Relaxed structures from a DFT study of a Si dangling bond (backed by three C) near the interface of SiO2 on the polar faces of 4H-SiC

They can include metastable forms and reference structures, such as a clean host or a free molecule. Learned potentials proposed many of the starting structures, and made any amorphous part.

A reaction's end (C91FH8O63Si120, net moment 1 μB), relaxed in r2SCAN:
283
Lattice="11.0972 0 0 -0.4268 11.089 0 -0.8096 0.6209 25.9901" pbc="T T T"
C 4.068 4.642 0.508
C 3.178 7.633 0.632
C 7.968 1.048 0.741
C 4.94 1.641 0.652
C 0.979 5.309 0.732
C 6.166 6.87 0.704
C 8.283 9.034 0.707
C 10.858 0.119 0.768
C 1.893 2.39 0.763
C 10.02 3.059 0.79
C 7.04 3.897 0.782
C 9.191 6.074 0.82
C 0.19 8.297 0.807
C 5.311 9.823 0.789
C 2.325 10.568 0.762
Si 3.634 2.906 1.237
Si 2.762 5.86 1.174
Si 5.746 5.137 1.297
Si 4.886 8.092 1.337
Si 1.903 8.826 1.346
Si 7.041 10.328 1.276
Si 1.466 0.669 1.382
Si 6.604 2.182 1.353
Si 0.612 3.587 1.387
Si 8.745 4.325 1.395
Si -0.218 6.593 1.439
Si 7.861 7.328 1.357
Si 9.99 9.507 1.382
Si 4.042 11.05 1.366
Si 9.64 1.373 1.499
C 2.759 5.851 3.132
C 6.603 2.159 3.242
C 3.628 2.906 3.168
C 5.737 5.119 3.2
C 7.884 7.326 3.241
C 4.888 8.079 3.222
C 1.913 8.813 3.235
C 7.042 10.32 3.199
C 4.044 11.044 3.246
C 1.476 0.676 3.263
C 9.609 1.397 3.335
C 0.626 3.617 3.267
C 8.743 4.364 3.269
C -0.214 6.58 3.294
C 10.007 9.529 3.264
Si 5.319 3.395 3.848
Si 2.348 4.133 3.826
Si 4.459 6.347 3.83
Si 6.601 8.579 3.844
Si 6.18 0.438 3.868
Si 3.192 1.186 3.859
Si 0.217 1.904 3.925
Si 8.306 2.641 3.898
Si 10.453 4.852 3.898
Si 7.446 5.602 3.863
Si 1.504 7.08 3.855
Si 9.589 7.812 3.895
Si 3.616 9.314 3.868
Si 0.626 10.034 3.883
Si 8.734 10.761 3.905
C 2.349 4.133 5.739
C 4.467 6.349 5.737
C 6.601 8.574 5.746
C 6.181 0.429 5.765
C 3.192 1.18 5.762
C 0.208 1.906 5.8
C 8.306 2.642 5.781
C 5.323 3.389 5.752
C 10.45 4.859 5.779
C 7.452 5.604 5.757
C 1.5 7.081 5.753
C 9.592 7.817 5.779
C 3.618 9.311 5.762
C 0.629 10.037 5.777
C 8.732 10.768 5.788
Si 1.488 0.675 6.406
Si 9.588 1.409 6.401
Si 6.597 2.151 6.395
Si 3.621 2.901 6.387
Si 0.644 3.636 6.391
Si 8.737 4.37 6.389
Si 5.743 5.116 6.377
Si 2.772 5.853 6.384
Si -0.211 6.588 6.383
Si 7.875 7.335 6.378
Si 4.895 8.075 6.377
Si 1.918 8.807 6.39
Si 10.017 9.543 6.406
Si 7.025 10.287 6.406
Si 4.046 11.034 6.394
C 1.485 0.677 8.294
C 9.586 1.411 8.279
C 6.596 2.146 8.285
C 3.622 2.895 8.282
C 0.646 3.637 8.273
C 8.742 4.369 8.268
C 5.744 5.116 8.268
C 2.771 5.853 8.278
C -0.209 6.594 8.263
C 7.874 7.339 8.258
C 4.898 8.074 8.273
C 1.919 8.809 8.279
C 10.016 9.551 8.29
C 7.025 10.29 8.3
C 4.045 11.031 8.289
Si 7.885 0.927 8.934
Si 4.891 1.662 8.941
Si 1.92 2.407 8.919
Si 10.038 3.128 8.889
Si 7.023 3.874 8.886
Si 4.041 4.617 8.918
Si 1.066 5.358 8.91
Si 9.166 6.114 8.861
Si 6.173 6.842 8.905
Si 3.199 7.578 8.919
Si 0.208 8.322 8.899
Si 8.305 9.053 8.921
Si 5.318 9.795 8.932
Si 2.341 10.536 8.917
Si -0.659 11.281 8.922
C 9.167 6.12 10.722
C 7.887 0.929 10.843
C 1.921 2.41 10.813
C 10.052 3.121 10.769
C 7.031 3.869 10.761
C 4.041 4.616 10.82
C 1.067 5.357 10.811
C 6.171 6.84 10.801
C 3.203 7.583 10.826
C 0.207 8.328 10.779
C 8.302 9.048 10.822
C 5.318 9.794 10.838
C 2.337 10.541 10.806
C -0.668 11.292 10.819
C 4.886 1.66 10.861
Si 8.769 4.378 11.273
Si 1.478 0.688 11.417
Si 0.642 3.626 11.447
Si 5.765 5.103 11.4
Si -0.235 6.597 11.367
Si 7.881 7.302 11.427
Si 1.909 8.821 11.417
Si 10.02 9.557 11.413
Si 9.587 1.442 11.491
Si 6.604 2.163 11.459
Si 3.605 2.905 11.49
Si 2.774 5.858 11.452
Si 4.91 8.072 11.48
Si 7.028 10.287 11.463
Si 4.03 11.01 11.488
C 8.823 4.385 13.057
C -0.236 6.599 13.23
C 1.473 0.69 13.274
C 5.776 5.082 13.258
C 7.887 7.263 13.333
C 1.894 8.824 13.296
C 10.018 9.565 13.284
C 6.591 2.164 13.361
C 3.585 2.918 13.438
C 0.643 3.625 13.362
C 2.781 5.886 13.373
C 4.924 8.063 13.426
C 7.025 10.288 13.352
C 4.02 10.986 13.413
C 9.571 1.472 13.49
Si 10.431 4.877 13.848
Si 1.431 7.117 13.835
Si 7.538 5.432 13.881
Si 4.549 6.307 13.941
Si 9.6 7.816 13.861
Si 0.619 10.061 13.902
Si 6.163 0.43 13.978
Si 3.164 1.156 13.966
Si 0.234 1.9 14.008
Si 8.264 2.856 13.959
Si 5.324 3.404 13.954
Si 2.288 4.198 14.043
Si 6.663 8.539 13.996
Si 8.734 10.784 13.963
Si 3.566 9.224 14.054
C 7.892 4.182 15.303
H 10.328 4.915 15.325
F 1.112 7.228 15.391
O 9.525 7.937 15.49
O 0.677 10.242 15.544
O 6.063 0.45 15.597
O 2.972 1.045 15.6
O 5.361 3.567 15.596
O 4.783 6.136 15.57
O 6.982 8.58 15.631
O 8.744 10.518 15.592
O 0.454 1.698 15.67
O 2.051 4.484 15.66
O 3.332 8.92 15.664
Si 1.547 0.57 16.237
Si 8.491 9.006 16.155
H 7.961 4.231 16.379
Si 5.148 4.872 16.536
H 10.41 1.767 17.116
Si 2.405 5.11 17.128
Si 3.094 8.231 17.138
Si 6.221 0.754 17.164
O 2.535 6.712 17.219
O 7.44 1.798 17.337
O 3.872 4.516 17.46
O 6.25 5.246 17.658
O 8.775 8.958 17.72
O 1.668 0.426 17.836
O 4.88 1.446 17.773
O 4.566 8.214 17.793
O 6.108 10.421 17.886
O 10.01 1.514 17.96
O 2.091 9.104 18.067
O 1.475 4.535 18.324
Si 8.608 2.151 18.398
O 8.735 3.775 18.515
O 8.959 6.479 18.707
Si 5.602 9.08 18.653
Si 1.489 10.325 18.943
Si 8.408 7.987 18.954
O 6.797 8.071 19.061
Si 4.549 2.207 19.173
O 2.984 2.579 19.313
Si 5.871 5.029 19.261
O 5.48 3.476 19.45
Si 8.705 5.075 19.487
Si 1.868 3.684 19.663
H 4.831 5.937 19.732
O 0.071 10.03 19.653
O 8.16 1.458 19.79
O 4.88 9.559 20.004
O 7.226 5.227 20.129
O 0.515 2.981 20.218
O 2.517 10.655 20.174
O 4.971 1.159 20.321
O 9.069 8.583 20.289
O 9.795 4.864 20.654
Si 4.065 10.758 20.69
Si -0.993 9.7 20.823
O 2.419 4.651 20.875
Si 8.668 1.166 21.291
Si -0.524 3.601 21.311
O 9.256 10.989 21.316
O 9.514 2.476 21.751
O 1.056 6.706 21.759
O -0.212 9.042 22.083
O 7.349 0.923 22.22
Si 1.65 5.252 22.177
O 4.517 10.659 22.245
O 0.406 4.227 22.507
Si 0.205 7.649 22.763
Si 5.622 11.52 23.079
O 9.973 6.812 23.211
O 2.539 5.512 23.507
O 5.224 1.573 23.84
O 8.84 4.472 24.107
O 1.154 7.923 24.054
O 4.123 3.708 24.232
O 9.777 2.044 24.329
O 5.087 5.999 24.315
O 3.946 8.193 24.276
O 6.688 8.253 24.285
O 2.394 10.126 24.341
O 8.714 10.387 24.34
O 6.164 10.658 24.322
O 0.006 11.246 24.34
O 2.626 1.595 24.374
Si 9.599 5.889 24.477
Si 3.685 5.184 24.609
Si 4.082 2.212 24.758
Si 5.33 7.521 24.826
Si 2.451 8.57 24.772
Si 7.324 9.678 24.844
Si 1.506 11.329 24.91
Si 9.64 11.636 24.894
Si 8.806 3.134 25.052
O 7.453 2.15 25.332
O -0.084 5.674 25.292
O 8.558 6.775 25.361
H 1.002 3.023 25.658
H 6.263 4.505 25.677
H -0.64 8.87 25.702
H 4.47 10.454 25.686

A reaction's end (C91FH8O63Si120, net moment 1 μB), relaxed in HSE06:
283
Lattice="11.0972 0 0 -0.4268 11.089 0 -0.8096 0.6209 25.9901" pbc="T T T"
C 4.062 4.631 0.513
C 3.17 7.622 0.636
C 7.967 1.045 0.742
C 4.938 1.631 0.658
C 0.972 5.298 0.733
C 6.157 6.861 0.712
C 8.275 9.03 0.71
C 10.854 0.111 0.778
C 1.89 2.379 0.773
C 10.018 3.049 0.803
C 7.036 3.888 0.789
C 9.187 6.066 0.814
C 0.185 8.287 0.815
C 5.309 9.815 0.791
C 2.321 10.558 0.772
Si 3.631 2.895 1.243
Si 2.754 5.849 1.18
Si 5.739 5.127 1.302
Si 4.878 8.084 1.341
Si 7.037 10.325 1.282
Si 1.462 0.659 1.393
Si 6.601 2.173 1.361
Si 0.611 3.577 1.397
Si 8.741 4.317 1.4
Si -0.223 6.582 1.446
Si 7.856 7.319 1.356
Si 1.898 8.816 1.354
Si 9.984 9.497 1.386
Si 4.038 11.041 1.372
Si 9.636 1.363 1.51
C 2.755 5.84 3.131
C 6.599 2.148 3.245
C 3.625 2.895 3.169
C 5.731 5.109 3.201
C 7.88 7.317 3.238
C 4.881 8.07 3.223
C 1.909 8.802 3.24
C 7.038 10.31 3.199
C 4.039 11.033 3.249
C 1.472 0.665 3.27
C 9.606 1.385 3.342
C 0.624 3.606 3.272
C 8.74 4.354 3.271
C -0.217 6.569 3.297
C 10.003 9.518 3.266
Si 5.314 3.384 3.848
Si 2.346 4.123 3.827
Si 4.452 6.338 3.828
Si 6.596 8.569 3.839
Si 6.175 0.426 3.867
Si 3.189 1.176 3.862
Si 0.215 1.893 3.928
Si 8.303 2.631 3.896
Si 10.449 4.841 3.898
Si 7.442 5.592 3.858
Si 1.502 7.069 3.856
Si 9.585 7.801 3.893
Si 3.611 9.304 3.87
Si 0.622 10.023 3.886
Si 8.73 10.747 3.905
C 5.318 3.378 5.746
C 2.349 4.122 5.736
C 7.447 5.593 5.748
C 4.458 6.34 5.73
C 6.595 8.562 5.738
C 6.175 0.413 5.757
C 3.189 1.169 5.762
C 0.206 1.894 5.8
C 8.302 2.629 5.774
C 10.448 4.846 5.774
C 1.499 7.07 5.75
C 9.59 7.804 5.774
C 3.612 9.3 5.763
C 0.626 10.026 5.779
C 8.729 10.751 5.784
Si 1.487 0.665 6.406
Si 9.584 1.392 6.388
Si 6.591 2.135 6.378
Si 3.618 2.889 6.387
Si 0.646 3.626 6.383
Si 8.733 4.359 6.375
Si 5.735 5.108 6.361
Si 2.768 5.841 6.384
Si -0.21 6.575 6.374
Si 7.87 7.324 6.364
Si 4.89 8.063 6.372
Si 1.912 8.794 6.392
Si 10.016 9.528 6.403
Si 7.02 10.274 6.398
Si 4.042 11.023 6.391
C 5.733 5.11 8.242
C -0.205 6.58 8.249
C 7.869 7.331 8.239
C 1.485 0.668 8.293
C 9.583 1.388 8.259
C 6.587 2.124 8.258
C 3.619 2.882 8.283
C 0.652 3.627 8.259
C 8.738 4.356 8.252
C 2.765 5.839 8.281
C 4.893 8.062 8.266
C 1.913 8.794 8.281
C 10.018 9.532 8.286
C 7.021 10.278 8.288
C 4.041 11.019 8.285
Si 10.047 3.103 8.849
Si 6.998 3.856 8.834
Si 9.171 6.114 8.828
Si 7.88 0.917 8.916
Si 4.889 1.65 8.937
Si 1.916 2.399 8.925
Si 4.041 4.605 8.914
Si 1.059 5.344 8.914
Si 6.171 6.829 8.889
Si 3.195 7.563 8.916
Si 0.205 8.297 8.906
Si 8.303 9.044 8.905
Si 5.314 9.782 8.92
Si 2.338 10.521 8.915
Si -0.658 11.263 8.91
C 10.059 3.09 10.707
C 6.992 3.846 10.682
C 9.174 6.12 10.676
C 7.883 0.922 10.825
C 1.913 2.407 10.828
C 4.047 4.604 10.814
C 1.059 5.339 10.824
C 6.173 6.828 10.784
C 3.2 7.565 10.82
C 0.201 8.291 10.798
C 8.301 9.043 10.799
C 5.315 9.783 10.822
C 2.333 10.522 10.801
C -0.663 11.27 10.8
C 4.886 1.648 10.86
Si 8.741 4.353 11.091
Si 1.478 0.672 11.406
Si 6.609 2.165 11.448
Si 5.777 5.088 11.383
Si 2.774 5.839 11.449
Si -0.244 6.558 11.413
Si 7.89 7.295 11.388
Si 1.905 8.794 11.421
Si 10.019 9.539 11.397
Si 7.025 10.279 11.437
Si 9.592 1.424 11.452
Si 3.608 2.897 11.494
Si 0.608 3.618 11.459
Si 4.907 8.06 11.459
Si 4.028 10.999 11.473
C 8.752 4.336 12.813
C 1.479 0.673 13.262
C 5.825 5.077 13.26
C 2.809 5.841 13.346
C -0.273 6.525 13.331
C 7.909 7.264 13.287
C 1.891 8.798 13.298
C 10.021 9.552 13.27
C 7.025 10.279 13.326
C 9.586 1.449 13.426
C 6.621 2.18 13.379
C 3.588 2.913 13.448
C 0.568 3.622 13.408
C 4.925 8.057 13.397
C 4.027 10.984 13.392
Si 7.641 5.423 13.788
Si 9.602 7.812 13.841
Si 8.355 2.876 13.866
Si 10.195 4.779 13.867
Si 4.571 6.298 13.912
Si 1.46 7.059 13.892
Si 0.626 10.043 13.886
Si 8.733 10.774 13.925
Si 6.172 0.433 13.959
Si 3.164 1.145 13.956
Si 0.228 1.87 13.99
Si 5.345 3.417 13.962
Si 2.258 4.182 14.033
Si 6.667 8.524 13.952
Si 3.569 9.228 14.026
C 8.702 4.381 15.127
O 4.829 6.194 15.535
O 9.545 7.94 15.496
O 0.668 10.21 15.529
O 6.064 0.45 15.574
O 2.949 1.024 15.584
O 0.423 1.651 15.648
O 5.471 3.646 15.593
O 2.028 4.438 15.645
O 6.996 8.557 15.584
O 3.347 9.006 15.648
O 8.74 10.508 15.558
Si 8.47 9.015 16.136
Si 1.526 0.543 16.215
H 8.686 4.416 16.211
H -0.728 6.744 16.308
Si 5.167 4.944 16.517
F -0.27 5.95 16.534
O 2.389 6.796 16.924
Si 6.199 0.75 17.14
H 10.385 1.785 17.087
Si 2.354 5.182 17.053
Si 3.05 8.267 17.074
O 7.432 1.769 17.334
O 3.852 4.671 17.407
O 4.864 1.462 17.732
O 6.262 5.28 17.651
O 8.735 8.937 17.698
O 4.49 8.174 17.794
O 6.03 10.398 17.846
O 1.212 11.492 17.815
O 10.001 1.553 17.942
O 2.056 9.095 18.051
O 1.507 4.652 18.325
Si 8.592 2.16 18.388
O 8.691 3.78 18.52
Si 5.532 9.069 18.631
O 8.905 6.493 18.729
Si 1.457 10.315 18.93
Si 8.349 7.996 18.953
O 6.741 8.082 19.041
Si 4.521 2.225 19.123
O 2.964 2.628 19.238
Si 5.853 5.041 19.241
O 5.454 3.488 19.394
Si 8.667 5.075 19.492
Si 1.877 3.748 19.626
O 0.045 10.009 19.644
H 4.81 5.942 19.719
O 8.169 1.454 19.781
O 4.826 9.566 19.978
O 7.191 5.221 20.137
O 0.518 3.046 20.161
O 2.481 10.657 20.159
O 4.918 1.175 20.275
O 9.008 8.615 20.274
O 9.761 4.865 20.654
Si 4.03 10.776 20.665
Si 10.078 9.691 20.817
O 2.441 4.664 20.87
Si 8.675 1.171 21.281
Si -0.519 3.614 21.279
O 9.252 10.986 21.321
O 9.546 2.467 21.725
O 1.062 6.7 21.763
O -0.245 9.006 22.063
O 7.349 0.944 22.206
Si 1.661 5.247 22.17
O 4.514 10.693 22.21
O 0.416 4.222 22.475
Si 0.199 7.633 22.762
Si 5.624 11.531 23.06
O 9.98 6.788 23.223
O 2.537 5.492 23.509
O 5.227 1.567 23.846
O 1.149 7.925 24.046
O 8.838 4.46 24.129
O 4.122 3.698 24.242
O 9.761 2.03 24.336
O 5.076 5.994 24.325
O 3.936 8.185 24.286
O 6.678 8.245 24.304
O 6.167 10.647 24.286
O 2.63 1.583 24.385
O 2.385 10.118 24.352
O 8.712 10.378 24.358
O 0.002 11.248 24.354
Si 9.598 5.875 24.492
Si 3.681 5.173 24.615
Si 4.083 2.202 24.764
Si 5.318 7.514 24.836
Si 2.441 8.563 24.777
Si 7.314 9.675 24.845
Si 1.502 11.323 24.921
Si 9.635 11.628 24.907
Si 8.802 3.12 25.069
O -0.092 5.667 25.312
O 7.452 2.141 25.357
O 8.561 6.762 25.373
H 0.998 3.008 25.669
H 6.257 4.496 25.685
H -0.643 8.863 25.711
H 4.47 10.448 25.689

A reaction's end (C91FH8O63Si120, net moment 1 μB), relaxed in HSE06:
283
Lattice="11.0972 0 0 -0.4268 11.089 0 -0.8096 0.6209 25.9901" pbc="T T T"
C 4.066 4.642 0.521
C 3.175 7.633 0.648
C 4.943 1.641 0.669
C 0.977 5.309 0.744
C 6.162 6.871 0.723
C 8.28 9.04 0.724
C 10.858 0.122 0.792
C 7.971 1.056 0.754
C 1.894 2.39 0.783
C 10.021 3.061 0.815
C 7.04 3.899 0.801
C 9.192 6.076 0.826
C 0.189 8.299 0.827
C 5.313 9.825 0.803
C 2.326 10.57 0.783
Si 2.759 5.86 1.19
Si 3.636 2.906 1.253
Si 5.743 5.137 1.312
Si 7.041 10.336 1.294
Si 1.467 0.671 1.403
Si 6.605 2.184 1.373
Si 0.614 3.588 1.408
Si 8.744 4.329 1.413
Si 7.861 7.33 1.369
Si 4.883 8.094 1.352
Si 1.902 8.827 1.363
Si 9.988 9.509 1.399
Si 4.043 11.052 1.383
Si 9.64 1.374 1.521
Si -0.219 6.593 1.457
C 2.759 5.851 3.142
C 3.629 2.907 3.18
C 5.736 5.12 3.212
C 4.886 8.08 3.234
C 1.913 8.814 3.249
C 7.042 10.322 3.211
C 1.476 0.677 3.28
C 6.603 2.16 3.257
C 0.626 3.618 3.283
C 8.743 4.366 3.284
C -0.214 6.58 3.308
C 7.883 7.327 3.251
C 10.006 9.53 3.278
C 4.044 11.045 3.26
C 9.609 1.397 3.354
Si 2.349 4.134 3.836
Si 4.458 6.348 3.839
Si 6.18 0.439 3.88
Si 3.193 1.187 3.87
Si 0.218 1.904 3.938
Si 8.306 2.643 3.91
Si 5.319 3.396 3.859
Si 10.452 4.853 3.909
Si 7.445 5.603 3.872
Si 1.505 7.08 3.865
Si 9.588 7.813 3.905
Si 6.6 8.58 3.852
Si 3.616 9.315 3.878
Si 0.626 10.034 3.894
Si 8.733 10.761 3.917
C 2.35 4.133 5.745
C 4.466 6.35 5.742
C 6.18 0.429 5.772
C 3.192 1.18 5.769
C 0.208 1.906 5.809
C 8.306 2.643 5.789
C 5.323 3.39 5.758
C 10.45 4.859 5.786
C 7.451 5.604 5.763
C 1.501 7.081 5.759
C 9.592 7.817 5.785
C 6.601 8.574 5.75
C 3.618 9.312 5.768
C 0.628 10.037 5.785
C 8.732 10.767 5.796
Si 1.489 0.675 6.41
Si 9.587 1.408 6.404
Si 6.596 2.151 6.399
Si 3.621 2.901 6.391
Si 0.645 3.636 6.394
Si 8.736 4.371 6.391
Si 5.742 5.117 6.38
Si 2.772 5.853 6.388
Si -0.211 6.588 6.385
Si 7.874 7.335 6.379
Si 4.895 8.075 6.38
Si 1.918 8.807 6.394
Si 10.017 9.543 6.409
Si 7.024 10.287 6.411
Si 4.046 11.034 6.398
C 1.485 0.677 8.295
C 9.585 1.409 8.278
C 6.595 2.145 8.286
C 3.622 2.894 8.283
C 0.647 3.636 8.272
C 8.742 4.369 8.268
C 5.743 5.116 8.267
C 2.771 5.853 8.278
C -0.209 6.593 8.262
C 7.873 7.339 8.256
C 4.897 8.074 8.272
C 1.919 8.809 8.279
C 10.015 9.55 8.29
C 7.024 10.289 8.3
C 4.045 11.03 8.29
Si 7.885 0.927 8.932
Si 4.89 1.661 8.94
Si 1.92 2.406 8.917
Si 10.039 3.126 8.885
Si 7.022 3.873 8.881
Si 4.041 4.616 8.915
Si 1.066 5.357 8.907
Si 9.166 6.114 8.854
Si 6.173 6.842 8.901
Si 3.199 7.577 8.916
Si 0.208 8.321 8.895
Si 8.304 9.052 8.918
Si 5.318 9.794 8.93
Si 2.342 10.535 8.915
Si -0.659 11.281 8.92
C 9.168 6.119 10.711
C 7.888 0.928 10.837
C 1.922 2.409 10.807
C 10.054 3.117 10.76
C 7.03 3.867 10.751
C 4.04 4.614 10.813
C 1.068 5.355 10.803
C 6.17 6.839 10.793
C 3.203 7.581 10.819
C 0.208 8.326 10.771
C 8.301 9.046 10.814
C 5.317 9.793 10.833
C 2.337 10.539 10.801
C -0.668 11.291 10.812
C 4.885 1.658 10.856
Si 8.77 4.376 11.253
Si 1.477 0.686 11.406
Si 6.604 2.161 11.448
Si 0.642 3.624 11.438
Si 5.765 5.101 11.386
Si 2.774 5.856 11.442
Si -0.235 6.595 11.353
Si 7.881 7.3 11.414
Si 1.91 8.819 11.407
Si 10.019 9.555 11.4
Si 9.587 1.44 11.484
Si 3.605 2.903 11.484
Si 4.909 8.07 11.472
Si 7.028 10.286 11.453
Si 4.03 11.008 11.482
C 8.824 4.382 13.034
C 5.777 5.08 13.241
C -0.236 6.595 13.213
C 1.473 0.688 13.26
C 6.591 2.162 13.346
C 7.887 7.258 13.315
C 1.895 8.821 13.284
C 10.018 9.562 13.267
C 7.024 10.286 13.339
C 3.585 2.917 13.428
C 0.643 3.622 13.351
C 2.782 5.884 13.358
C 4.925 8.061 13.412
C 4.02 10.983 13.406
C 9.569 1.47 13.476
Si 10.428 4.874 13.829
Si 1.431 7.112 13.816
Si 9.6 7.812 13.839
Si 8.264 2.855 13.934
Si 5.327 3.404 13.937
Si 7.54 5.428 13.856
Si 4.551 6.304 13.923
Si 0.619 10.059 13.883
Si 8.734 10.778 13.946
Si 6.164 0.43 13.967
Si 3.161 1.154 13.954
Si 0.233 1.895 13.993
Si 2.288 4.198 14.03
Si 6.665 8.535 13.976
Si 3.566 9.221 14.042
C 7.898 4.181 15.274
H 10.314 4.912 15.305
F 1.112 7.216 15.37
O 4.79 6.133 15.548
O 9.525 7.927 15.465
O 0.674 10.24 15.522
O 6.074 0.462 15.585
O 2.963 1.042 15.584
O 5.368 3.572 15.575
O 2.05 4.487 15.645
O 6.987 8.571 15.605
O 8.746 10.503 15.57
O 0.45 1.69 15.652
O 3.334 8.918 15.651
Si 8.493 8.992 16.13
Si 1.541 0.563 16.217
H 7.953 4.226 16.35
Si 5.151 4.873 16.515
H 10.41 1.789 17.098
Si 2.41 5.116 17.109
Si 3.091 8.235 17.125
Si 6.222 0.759 17.154
O 2.544 6.715 17.195
O 7.446 1.789 17.342
O 3.874 4.521 17.436
O 6.248 5.24 17.641
O 8.773 8.935 17.692
O 4.885 1.457 17.76
O 4.555 8.232 17.795
O 1.237 11.497 17.815
O 10.018 1.542 17.944
O 6.094 10.425 17.874
O 2.078 9.093 18.052
O 1.488 4.553 18.314
Si 8.614 2.155 18.395
O 8.723 3.778 18.512
Si 5.6 9.089 18.649
O 8.954 6.476 18.716
Si 8.405 7.985 18.939
Si 1.488 10.317 18.93
O 6.796 8.081 19.047
Si 4.543 2.214 19.157
Si 5.862 5.029 19.242
O 2.98 2.59 19.296
O 5.47 3.481 19.44
Si 8.691 5.071 19.489
Si 1.873 3.699 19.651
H 4.822 5.942 19.706
O 0.081 10.03 19.66
O 8.188 1.459 19.79
O 4.897 9.569 20.007
O 7.21 5.228 20.117
O 0.518 3.002 20.198
O 2.528 10.645 20.15
O 4.959 1.165 20.303
O 9.07 8.591 20.265
O 9.771 4.845 20.661
Si 4.068 10.764 20.679
Si -0.99 9.691 20.819
O 2.424 4.657 20.868
Si 8.681 1.159 21.291
Si -0.518 3.596 21.304
O 9.256 10.973 21.318
O 9.544 2.455 21.755
O 1.062 6.698 21.773
O -0.222 9.017 22.076
O 7.354 0.929 22.212
Si 1.659 5.243 22.176
O 4.519 10.681 22.234
O 0.416 4.219 22.493
Si 0.209 7.639 22.773
Si 5.628 11.529 23.073
O 9.985 6.8 23.235
O 2.545 5.488 23.51
O 5.231 1.573 23.85
O 8.841 4.472 24.14
O 1.161 7.924 24.057
O 4.138 3.707 24.256
O 5.08 6.006 24.333
O 3.943 8.198 24.298
O 6.684 8.256 24.315
O 6.172 10.66 24.31
O 2.637 1.593 24.396
O 9.765 2.043 24.354
O 2.384 10.127 24.363
O 8.718 10.389 24.371
O 0.006 11.262 24.366
Si 9.602 5.887 24.503
Si 3.687 5.181 24.621
Si 4.093 2.21 24.773
Si 5.324 7.525 24.847
Si 2.447 8.573 24.788
Si 7.32 9.685 24.86
Si 1.506 11.334 24.932
Si 9.639 11.64 24.92
Si 8.804 3.133 25.082
O -0.089 5.677 25.324
O 7.454 2.155 25.369
O 8.564 6.772 25.385
H 1.002 3.019 25.679
H 6.261 4.506 25.697
H -0.641 8.875 25.723
H 4.475 10.457 25.701
